Relaxed surfaces of YRhO3 (Cmcm)

Miller indices refer to the conventional cell with roughly a = 3.2 Å, b = 9.6 Å, c = 7.3 Å. A slab's termination, or an adsorbate's site, needn't be the most stable one. Unless it was free, the lattice is the bulk crystal's, which may come from another functional.

A (130) slab (30 O, 10 Rh and 10 Y atoms), relaxed in r2SCAN:
50
Lattice="6.7741 0 0 0 7.2876 0 0 0 25.5655" pbc="T T F"
O 6.164 1.822 7.616
Y 3.928 1.822 7.83
O 2.04 0.352 8.107
O 2.04 3.292 8.107
Rh 6.769 0.047 8.311
Rh 6.769 3.596 8.311
O 4.691 3.936 8.495
O 4.691 6.995 8.495
O 0.678 5.466 8.843
Y 2.928 5.466 8.753
Y 1.661 1.822 9.915
O 3.893 1.822 9.969
O 6.547 0.349 10.278
O 6.547 3.295 10.278
Rh 4.521 3.645 10.539
Rh 4.521 7.287 10.539
O 2.502 4.032 10.747
O 2.502 6.9 10.747
Y 0.647 5.466 11.06
O 5.167 5.466 11.11
O 1.641 1.822 12.16
Y 6.193 1.822 12.247
O 4.323 0.36 12.611
O 4.323 3.284 12.611
Rh 2.273 0 12.783
Rh 2.273 3.644 12.783
O 0.224 4.003 12.954
O 0.224 6.928 12.954
Y 5.128 5.466 13.319
O 2.905 5.466 13.406
Y 3.9 1.822 14.505
O 6.153 1.822 14.455
O 2.044 0.388 14.819
O 2.044 3.256 14.819
Rh 0.026 0.001 15.026
Rh 0.026 3.643 15.026
O 4.774 3.993 15.288
O 4.774 6.939 15.288
O 0.653 5.466 15.597
Y 2.885 5.466 15.65
O 3.869 1.822 16.723
Y 1.618 1.822 16.813
O 6.629 0.292 17.071
O 6.629 3.351 17.071
Rh 4.551 3.691 17.255
Rh 4.551 7.24 17.255
O 2.507 3.996 17.458
O 2.507 6.936 17.458
Y 0.618 5.466 17.736
O 5.156 5.466 17.95

A (011) slab (24 O, 8 Rh and 8 Y atoms), relaxed in r2SCAN:
40
Lattice="3.1912 0 0 0 12.042 0 0 0 26.1595" pbc="T T F"
O 1.596 1.097 7.738
O 0 10.407 7.824
O 1.596 4.131 8.203
Y 0 2.203 8.598
Rh 0 5.327 8.638
Rh 1.596 11.341 8.717
O 1.596 6.748 8.898
Y 0 8.46 8.897
O 0 0.197 9.817
O 1.596 9.601 9.8
O 1.596 2.44 10.5
O 0 5.088 10.606
O 0 7.913 11.234
Y 1.596 0.17 11.509
Rh 0 3.251 11.522
Y 1.596 6.24 11.718
Rh 1.596 9.197 11.76
O 0 10.445 12.191
O 0 1.463 12.434
O 1.596 4.071 12.655
O 0 6.187 13.505
O 1.596 8.796 13.725
O 1.596 11.855 13.969
Rh 0 1.061 14.4
Y 0 4.018 14.442
Rh 1.596 7.007 14.638
Y 0 10.088 14.65
O 1.596 2.345 14.926
O 1.596 5.17 15.554
O 0 7.818 15.66
O 1.596 10.061 16.343
O 0 0.657 16.36
Y 1.596 1.798 17.262
O 0 3.51 17.262
Rh 0 10.959 17.443
Rh 1.596 4.931 17.521
Y 1.596 8.055 17.562
O 0 6.127 17.957
O 1.596 11.893 18.336
O 0 9.161 18.422

A (131) slab (30 O, 10 Rh and 10 Y atoms), relaxed in r2SCAN with the first 19 atoms held:
50
Lattice="6.7741 0 0 2.255 7.6294 0 0 0 25.4133" pbc="T T F"
O 2.054 5.373 11.104
O 6.166 6.879 11.149
Y 2.853 3.043 11.218
O 7.401 3.033 11.248
Rh 6.783 4.956 11.198
Y 3.939 6.87 11.179
O 4.739 4.54 11.293
O 6.573 0.517 11.964
Rh 4.528 0.807 12.277
O 2.484 1.097 12.59
O 6.573 4.704 13.261
O 3.911 6.211 13.305
Y 8.458 6.201 13.336
O 5.146 2.365 13.405
Y 7.372 2.375 13.375
O 2.484 3.872 13.45
Rh 4.528 4.288 13.355
O 6.573 7.479 14.121
Rh 2.273 0.139 14.434
O 4.009 1.929 7.8
Rh 2.097 2.311 8.155
O 6.912 2.521 8.435
Y 5.167 3.804 8.935
O 4.281 6.058 9.008
Y 6.258 7.628 8.987
O 8.464 7.551 8.988
O 2.904 3.791 9.108
Rh 2.234 5.696 9.125
O 6.964 5.309 9.158
O 1.99 1.255 9.819
Rh 6.732 1.476 10.117
O 4.711 1.766 10.45
O 0.269 0.429 14.751
O 4.286 4.06 15.407
O 2.857 1.721 15.535
Y 5.115 1.713 15.519
Rh 2.242 3.64 15.502
O 1.7 5.593 15.494
O 6.996 3.252 15.652
Y 6.287 5.649 15.704
O 4.336 6.827 16.391
Rh 2.27 7.222 16.661
O 7.02 7.53 16.852
Y 3.92 4.602 17.502
Y 2.869 1.086 17.572
Rh 6.743 2.925 17.634
O 2.027 3.353 17.57
O 4.696 2.528 17.724
O 6.02 4.84 17.729
O 0.627 1.046 17.841

A (023) slab (30 O, 10 Rh and 10 Y atoms), relaxed in r2SCAN with the first 20 atoms held:
50
Lattice="3.1912 0 0 1.5956 16.1209 0 0 0 26.5374" pbc="T T F"
Y 1.596 14.115 11.576
O 3.191 9.856 11.875
O 3.191 1.97 11.963
O 3.191 6.859 11.984
Rh 1.596 11.179 12.131
O 1.596 4.268 12.299
O 3.191 15.5 12.278
O 3.191 12.502 12.387
Y 1.596 8.244 12.686
Rh 3.191 5.256 13.214
Y 1.596 2.269 13.743
O 1.596 14.132 14.042
O 1.596 6.245 14.13
O 1.596 11.134 14.15
Rh 3.191 15.455 14.298
O 3.191 3.654 14.445
O 3.191 8.543 14.465
O 3.191 0.657 14.554
Y 3.191 12.519 14.852
Rh 1.596 9.532 15.381
O 1.596 14.45 7.584
O 3.191 11.675 8.103
Y 3.191 15.456 8.493
Rh 1.596 12.723 8.853
Y 3.191 9.884 9.503
O 1.596 2.575 9.72
O 1.596 5.531 9.714
Rh 3.191 6.809 9.901
O 1.596 8.255 9.898
O 3.191 13.768 9.86
O 3.191 0.077 10.062
O 1.596 11.193 10.134
Y 3.191 3.858 10.487
Rh 1.596 1.017 11.021
Y 3.191 6.514 16.018
O 3.191 10.531 16.253
O 3.191 15.411 16.274
O 1.596 2.2 16.528
Rh 3.191 3.622 16.5
O 1.596 4.876 16.637
O 1.596 7.963 16.58
O 1.596 12.835 16.608
Y 3.191 0.554 16.946
Rh 3.191 13.842 17.567
Y 1.596 10.995 18.124
O 3.191 6.843 18.317
O 1.596 14.885 18.307
Rh 1.596 8.052 18.52
O 3.191 9.327 18.838
O 3.191 12.282 18.791
